Relaxed structures: P63/mmc Co(0001) on P63/mcm Mn5Ge3(0001)

9 cells of Co(0001) on 1 of Mn5Ge3(0001), with [2-1-10] along [11-20]; the film is strained by −3.1% and −3.1% in the plane and +3.5% along its normal. The learned potential PET-MAD placed the film on the substrate, for up to three pairs of terminations. DFT then relaxed up to 6 Å on each side of the interface, with the rest of the substrate held and the rest of the film rigid, and the same atoms of each slab alone.

The interface (Co54Ge15Mn25), relaxed in r2SCAN+rVV10:
94
Lattice="7.1657 0 0 -3.5829 6.2057 0 0 0 38.4" pbc="T T F"
Mn 3.583 2.069 7.411
Mn 0 4.137 7.411
Ge 2.829 0 8.656
Mn 5.436 0 8.656
Mn 0.865 1.498 8.656
Ge -1.415 2.45 8.656
Ge 2.168 3.755 8.656
Mn -2.718 4.708 8.656
Mn 3.583 2.069 9.901
Mn 0 4.137 9.901
Mn 1.729 0 11.146
Ge 4.336 0 11.146
Mn -0.865 1.498 11.146
Ge 1.415 2.45 11.146
Ge -2.168 3.755 11.146
Mn 2.718 4.708 11.146
Mn 3.583 2.069 12.391
Mn 0 4.137 12.391
Ge 2.829 0 13.636
Mn 5.436 0 13.636
Mn 0.865 1.498 13.636
Ge -1.415 2.45 13.636
Ge 2.168 3.755 13.636
Mn -2.718 4.708 13.636
Mn 3.583 2.068 14.907
Mn 0 4.137 14.898
Mn 1.731 0.01 16.11
Mn 6.292 1.496 16.109
Ge 1.416 2.468 16.114
Ge -2.154 3.746 16.114
Mn 2.725 4.702 16.11
Ge 0.738 6.198 16.115
Mn 3.583 2.069 17.515
Mn 0 4.137 17.501
Mn 0.874 1.541 18.445
Mn -2.682 4.676 18.445
Mn 1.81 6.192 18.444
Ge -1.392 2.432 18.675
Ge 2.173 3.784 18.674
Ge -0.778 6.197 18.675
Co 1.224 0.628 20.706
Co 6.018 0.75 20.701
Co 0.024 2.773 20.663
Co -1.192 4.807 20.666
Co 1.177 4.844 20.665
Co 3.515 4.84 20.704
Co 3.639 0.712 20.758
Co 2.382 2.707 20.759
Co 4.738 2.799 20.76
Co 0.018 1.386 22.709
Co 2.391 1.376 22.726
Co 4.784 1.389 22.726
Co -1.187 3.445 22.685
Co 1.199 3.461 22.685
Co 3.576 3.455 22.727
Co -2.394 5.503 22.712
Co -0.009 5.52 22.685
Co 2.378 5.536 22.709
Co 1.197 0.69 24.792
Co 3.588 0.692 24.796
Co 5.976 0.699 24.792
Co 0.003 2.763 24.792
Co 2.385 2.761 24.796
Co 4.778 2.768 24.796
Co -1.195 4.83 24.791
Co 1.194 4.834 24.791
Co 3.578 4.833 24.793
Co 0.001 1.385 26.796
Co 2.389 1.385 26.796
Co 4.778 1.385 26.796
Co -1.193 3.453 26.796
Co 1.195 3.453 26.796
Co 3.584 3.453 26.796
Co -2.388 5.522 26.796
Co 0.001 5.522 26.796
Co 2.389 5.522 26.796
Co 1.195 0.695 28.867
Co 3.584 0.695 28.867
Co 5.972 0.695 28.867
Co 0.001 2.764 28.867
Co 2.389 2.764 28.867
Co 4.778 2.764 28.867
Co -1.193 4.832 28.867
Co 1.195 4.832 28.867
Co 3.584 4.832 28.867
Co 0.001 1.385 30.938
Co 2.389 1.385 30.938
Co 4.778 1.385 30.938
Co -1.193 3.453 30.938
Co 1.195 3.453 30.938
Co 3.584 3.453 30.938
Co -2.388 5.522 30.938
Co 0.001 5.522 30.938
Co 2.389 5.522 30.938

The strained slab of P63/mmc Co(0001) alone (Co54), relaxed in r2SCAN+rVV10:
54
Lattice="7.1657 0 0 -3.5829 6.2057 0 0 0 24" pbc="T T F"
Co 1.204 0.693 6.959
Co 3.592 0.693 6.96
Co 5.981 0.693 6.96
Co 0.009 2.761 6.959
Co 2.398 2.761 6.96
Co 4.787 2.761 6.96
Co -1.185 4.83 6.959
Co 1.204 4.83 6.96
Co 3.592 4.83 6.96
Co 0.008 1.383 8.928
Co 2.397 1.383 8.928
Co 4.785 1.383 8.928
Co -1.186 3.451 8.928
Co 1.203 3.451 8.928
Co 3.591 3.451 8.928
Co -2.38 5.52 8.928
Co 0.008 5.52 8.928
Co 2.397 5.52 8.928
Co 1.199 0.695 11.024
Co 3.588 0.695 11.024
Co 5.977 0.695 11.024
Co 0.005 2.764 11.024
Co 2.394 2.764 11.024
Co 4.782 2.764 11.024
Co -1.189 4.832 11.024
Co 1.199 4.832 11.024
Co 3.588 4.832 11.024
Co 0.004 1.385 13.035
Co 2.393 1.385 13.035
Co 4.781 1.385 13.035
Co -1.19 3.454 13.035
Co 1.198 3.454 13.035
Co 3.587 3.454 13.035
Co -2.384 5.522 13.035
Co 0.004 5.522 13.035
Co 2.393 5.522 13.035
Co 1.198 0.696 15.106
Co 3.587 0.696 15.106
Co 5.976 0.696 15.106
Co 0.004 2.764 15.106
Co 2.393 2.764 15.106
Co 4.781 2.764 15.106
Co -1.19 4.833 15.106
Co 1.199 4.833 15.106
Co 3.587 4.833 15.106
Co 0.004 1.385 17.177
Co 2.393 1.385 17.177
Co 4.781 1.385 17.177
Co -1.19 3.454 17.177
Co 1.198 3.454 17.177
Co 3.587 3.454 17.177
Co -2.384 5.522 17.177
Co 0.004 5.522 17.177
Co 2.393 5.522 17.177

The interface (Co54Ge15Mn25), relaxed in r2SCAN+rVV10:
94
Lattice="7.1657 0 0 -3.5829 6.2057 0 0 0 38.4" pbc="T T F"
Ge 2.829 0 7.578
Mn 5.436 0 7.578
Mn 0.865 1.498 7.578
Ge -1.415 2.45 7.578
Ge 2.168 3.755 7.578
Mn -2.718 4.708 7.578
Mn 3.583 2.069 8.823
Mn 0 4.137 8.823
Mn 1.729 0 10.068
Ge 4.336 0 10.068
Mn -0.865 1.498 10.068
Ge 1.415 2.45 10.068
Ge -2.168 3.755 10.068
Mn 2.718 4.708 10.068
Mn 3.583 2.069 11.313
Mn 0 4.137 11.313
Ge 2.829 0 12.558
Mn 5.436 0 12.558
Mn 0.865 1.498 12.558
Ge -1.415 2.45 12.558
Ge 2.168 3.755 12.558
Mn -2.718 4.708 12.558
Mn 3.58 2.069 13.78
Mn 0.001 4.141 13.79
Mn 1.711 0.003 15.033
Mn 2.726 4.727 15.044
Ge 4.323 0.001 15.068
Mn 6.306 1.487 15.05
Ge 1.417 2.463 15.067
Ge -2.162 3.751 15.053
Mn 3.588 2.083 16.245
Mn -0.008 4.134 16.28
Mn 0.856 1.544 17.616
Mn -2.689 4.69 17.573
Mn 1.813 6.186 17.589
Ge 2.797 0.016 17.655
Ge 5.746 2.427 17.7
Ge 2.187 3.77 17.701
Mn 3.576 2.054 18.689
Mn -0.01 4.154 18.739
Co 1.232 0.64 19.949
Co 5.979 0.74 19.93
Co 3.526 4.803 19.93
Co 3.618 0.594 20.503
Co -0.007 2.65 20.54
Co 2.285 2.761 20.495
Co 4.825 2.827 20.5
Co -1.294 4.87 20.561
Co 1.284 4.877 20.552
Co 2.365 1.359 22.421
Co 4.792 1.37 22.423
Co 3.568 3.467 22.415
Co -0.002 1.348 22.455
Co -1.192 3.443 22.537
Co 1.182 3.45 22.535
Co -2.423 5.521 22.465
Co -0.012 5.505 22.54
Co 2.402 5.533 22.463
Co 1.188 0.689 24.512
Co 3.575 0.696 24.503
Co 5.959 0.689 24.516
Co -0.01 2.744 24.528
Co 2.387 2.749 24.502
Co 4.759 2.752 24.502
Co -1.213 4.83 24.532
Co 1.195 4.828 24.529
Co 3.573 4.819 24.514
Co -0.009 1.375 26.548
Co 2.38 1.375 26.548
Co 4.768 1.375 26.548
Co -1.203 3.444 26.548
Co 1.186 3.444 26.548
Co 3.574 3.444 26.548
Co -2.397 5.513 26.548
Co -0.009 5.513 26.548
Co 2.38 5.513 26.548
Co 1.186 0.686 28.618
Co 3.574 0.686 28.618
Co 5.963 0.686 28.618
Co -0.009 2.755 28.618
Co 2.38 2.755 28.618
Co 4.769 2.755 28.618
Co -1.203 4.823 28.618
Co 1.186 4.823 28.618
Co 3.574 4.823 28.618
Co -0.009 1.375 30.689
Co 2.38 1.375 30.689
Co 4.768 1.375 30.689
Co -1.203 3.444 30.689
Co 1.186 3.444 30.689
Co 3.574 3.444 30.689
Co -2.397 5.513 30.689
Co -0.009 5.513 30.689
Co 2.38 5.513 30.689

The interface (Co54Ge15Mn25), relaxed in r2SCAN+rVV10:
94
Lattice="7.1657 0 0 -3.5829 6.2057 0 0 0 38.4" pbc="T T F"
Mn 3.583 2.069 7.065
Ge 2.829 0 8.31
Mn 5.436 0 8.31
Mn 0.865 1.498 8.31
Ge -1.415 2.45 8.31
Ge 2.168 3.755 8.31
Mn -2.718 4.708 8.31
Mn 3.583 2.069 9.556
Mn 0 4.137 9.556
Mn 1.729 0 10.801
Ge 4.336 0 10.801
Mn -0.865 1.498 10.801
Ge 1.415 2.45 10.801
Ge -2.168 3.755 10.801
Mn 2.718 4.708 10.801
Mn 3.583 2.069 12.046
Mn 0 4.137 12.046
Ge 2.829 0 13.291
Mn 5.436 0 13.291
Mn 0.865 1.498 13.291
Ge -1.415 2.45 13.291
Ge 2.168 3.755 13.291
Mn -2.718 4.708 13.291
Mn 3.583 2.068 14.511
Mn 0 4.139 14.549
Mn -0.861 1.492 15.804
Ge 1.408 2.46 15.804
Ge -2.157 3.756 15.803
Mn 2.721 4.715 15.806
Mn -1.861 6.205 15.801
Ge 0.747 6.196 15.807
Mn 3.582 2.071 16.922
Mn 0 4.135 17.2
Mn 5.389 0.013 18.235
Mn 0.899 1.526 18.241
Mn 4.457 4.658 18.236
Ge -1.335 2.503 18.573
Ge 2.077 3.796 18.579
Ge -0.747 6.104 18.577
Mn 3.582 2.066 19.252
Co 1.226 0.649 20.578
Co 5.983 0.755 20.565
Co 3.517 4.82 20.566
Co -1.214 4.81 20.749
Co 1.175 4.855 20.748
Co 0.02 2.765 20.75
Co 3.601 0.608 21.01
Co 2.297 2.784 21.005
Co 4.832 2.828 21.007
Co 0.009 1.382 22.725
Co -2.41 5.507 22.727
Co 2.372 5.543 22.722
Co 2.36 1.371 22.886
Co 4.791 1.378 22.887
Co -1.172 3.457 22.904
Co 1.168 3.48 22.902
Co 3.569 3.479 22.884
Co -0.023 5.494 22.907
Co 1.175 0.691 24.892
Co 3.573 0.699 24.924
Co 5.969 0.693 24.893
Co -0.011 2.75 24.907
Co 2.378 2.764 24.925
Co 4.763 2.767 24.923
Co -1.22 4.842 24.91
Co 1.197 4.843 24.906
Co 3.57 4.844 24.893
Co -0.01 1.387 26.926
Co 2.378 1.387 26.926
Co 4.767 1.387 26.926
Co -1.205 3.455 26.926
Co 1.184 3.455 26.926
Co 3.572 3.455 26.926
Co -2.399 5.524 26.926
Co -0.01 5.524 26.926
Co 2.378 5.524 26.926
Co 1.184 0.697 28.997
Co 3.572 0.697 28.997
Co 5.961 0.697 28.997
Co -0.01 2.766 28.997
Co 2.378 2.766 28.997
Co 4.767 2.766 28.997
Co -1.205 4.834 28.997
Co 1.184 4.834 28.997
Co 3.572 4.834 28.997
Co -0.01 1.387 31.067
Co 2.378 1.387 31.067
Co 4.767 1.387 31.067
Co -1.205 3.455 31.067
Co 1.184 3.455 31.067
Co 3.572 3.455 31.067
Co -2.399 5.524 31.067
Co -0.01 5.524 31.067
Co 2.378 5.524 31.067
